Relaxed structures: Pm-3m ErMg(110) on Pnma Ca2Ge(011)

4 cells of ErMg(110) on 1 of Ca2Ge(011), with [001] along [100]; the film is strained by +1.6% and −3.7% in the plane and −0.4% along its normal. The learned potential PET-MAD placed the film on the substrate, for up to three pairs of terminations. DFT then relaxed up to 6 Å on each side of the interface, with the rest of the substrate held and the rest of the film rigid, and the same atoms of each slab alone.

The interface (48 Ca, 20 Er, 24 Ge and 20 Mg atoms), relaxed in r2SCAN+rVV10:
112
Lattice="7.6155 0 0 0 10.2095 0 0 0 50.4" pbc="T T F"
Ca 3.221 3.78 6.573
Ca 0.574 8.887 6.58
Ca 6.296 1.536 7.276
Ca 5.124 6.643 7.275
Ge 1.701 1.372 7.524
Ge 2.105 6.477 7.523
Ca 0.832 4.005 8.705
Ge 5.499 4.047 8.657
Ca 2.976 9.109 8.701
Ge 5.92 9.154 8.659
Ca 3.775 2.023 9.932
Ca 0.034 7.133 9.936
Ca 0.181 0.772 10.411
Ca 3.627 5.876 10.409
Ca 6.441 3.888 11.553
Ca 4.983 8.993 11.553
Ge 1.877 3.675 11.667
Ge 1.931 8.78 11.667
Ge 5.685 1.345 12.916
Ge 5.738 6.449 12.916
Ca 2.633 1.132 13.03
Ca 1.175 6.237 13.03
Ca 3.948 4.218 14.112
Ca 7.475 9.322 14.112
Ca 0.141 3.081 14.721
Ca 3.667 8.185 14.721
Ca 4.983 1.061 15.804
Ca 6.441 6.166 15.804
Ge 1.931 0.849 15.917
Ge 1.877 5.954 15.917
Ge 5.685 3.623 17.167
Ge 5.738 8.728 17.167
Ca 2.633 3.411 17.28
Ca 1.175 8.515 17.28
Ca 7.475 1.391 18.363
Ca 3.948 6.496 18.363
Ca 3.667 0.254 18.972
Ca 0.141 5.359 18.972
Ca 4.983 3.339 20.054
Ca 6.441 8.444 20.054
Ge 1.931 3.127 20.168
Ge 1.877 8.232 20.168
Ge 5.738 0.796 21.417
Ge 5.685 5.901 21.417
Ca 1.175 0.584 21.531
Ca 2.633 5.689 21.531
Ca 7.475 3.669 22.613
Ca 3.948 8.774 22.613
Ca 3.667 2.532 23.223
Ca 0.141 7.637 23.223
Ca 6.441 0.513 24.305
Ca 4.983 5.617 24.305
Ge 1.877 0.3 24.419
Ge 1.931 5.405 24.419
Ca 1.146 2.862 25.709
Ge 5.738 3.075 25.668
Ge 5.685 8.179 25.668
Ca 2.735 7.964 25.763
Ca 7.484 6 26.81
Ca 3.899 0.801 26.882
Ca 0.053 9.723 27.241
Ca 3.679 4.901 27.335
Ge 2.018 2.651 28.446
Ge 1.765 7.652 28.498
Ca 6.708 2.77 28.807
Ca 1.599 0.336 30.215
Ca 1.479 5.008 30.196
Ca 4.018 7.795 30.308
Ca 7.401 7.776 30.645
Ca 3.96 2.676 30.657
Ge 5.945 0.295 30.774
Ge 5.879 5.093 30.837
Mg 6.138 2.686 32.889
Mg 2.097 7.789 33.111
Er 4.002 0.179 33.172
Mg 1.886 2.665 33.173
Er 3.961 5.169 33.185
Er 0.086 0.036 33.321
Er 0.1 5.313 33.347
Mg 5.718 7.763 33.411
Er 4.038 2.673 35.693
Mg 2.053 0.177 35.845
Er 0.035 2.676 35.792
Er 0.164 7.78 35.831
Er 3.861 7.782 35.841
Mg 5.807 0.058 35.884
Mg 2.055 5.172 35.866
Mg 5.8 5.294 35.881
Er 0.117 0.123 38.5
Er 3.925 0.123 38.5
Mg 2.021 2.675 38.5
Mg 5.829 2.675 38.5
Er 0.117 5.228 38.5
Er 3.925 5.228 38.5
Mg 2.021 7.78 38.5
Mg 5.829 7.78 38.5
Mg 2.024 0.123 41.17
Mg 5.832 0.123 41.17
Er 0.116 2.674 41.191
Er 3.924 2.674 41.191
Mg 2.024 5.228 41.17
Mg 5.832 5.228 41.17
Er 0.116 7.779 41.191
Er 3.924 7.779 41.191
Er 0.114 0.115 43.789
Er 3.922 0.115 43.789
Mg 2.018 2.669 43.827
Mg 5.826 2.669 43.827
Er 0.114 5.22 43.789
Er 3.922 5.22 43.789
Mg 2.018 7.773 43.827
Mg 5.826 7.773 43.827

The strained slab of Pm-3m ErMg(110) alone (20 Er and 20 Mg atoms), relaxed in r2SCAN+rVV10:
40
Lattice="7.6155 0 0 0 10.2095 0 0 0 24" pbc="T T F"
Mg 2.019 2.685 6.573
Mg 5.824 2.684 6.572
Mg 2.017 7.789 6.572
Mg 5.827 7.79 6.573
Er 0.115 0.133 6.881
Er 3.921 0.131 6.881
Er 0.113 5.236 6.881
Er 3.922 5.237 6.881
Er 0.113 2.685 9.262
Er 3.922 2.685 9.262
Er 0.114 7.79 9.263
Er 3.921 7.79 9.262
Mg 2.018 0.133 9.452
Mg 5.825 0.132 9.451
Mg 2.018 5.237 9.451
Mg 5.825 5.238 9.452
Er 0.114 0.134 12.016
Er 3.921 0.134 12.016
Mg 2.017 2.687 12.016
Mg 5.825 2.687 12.016
Er 0.114 5.239 12.016
Er 3.921 5.239 12.016
Mg 2.017 7.792 12.016
Mg 5.825 7.792 12.016
Mg 2.02 0.135 14.686
Mg 5.828 0.135 14.686
Er 0.112 2.685 14.707
Er 3.92 2.685 14.707
Mg 2.02 5.24 14.686
Mg 5.828 5.24 14.686
Er 0.112 7.79 14.707
Er 3.92 7.79 14.707
Er 0.11 0.127 17.305
Er 3.918 0.127 17.305
Mg 2.014 2.68 17.343
Mg 5.822 2.68 17.343
Er 0.11 5.231 17.305
Er 3.918 5.231 17.305
Mg 2.014 7.785 17.343
Mg 5.822 7.785 17.343
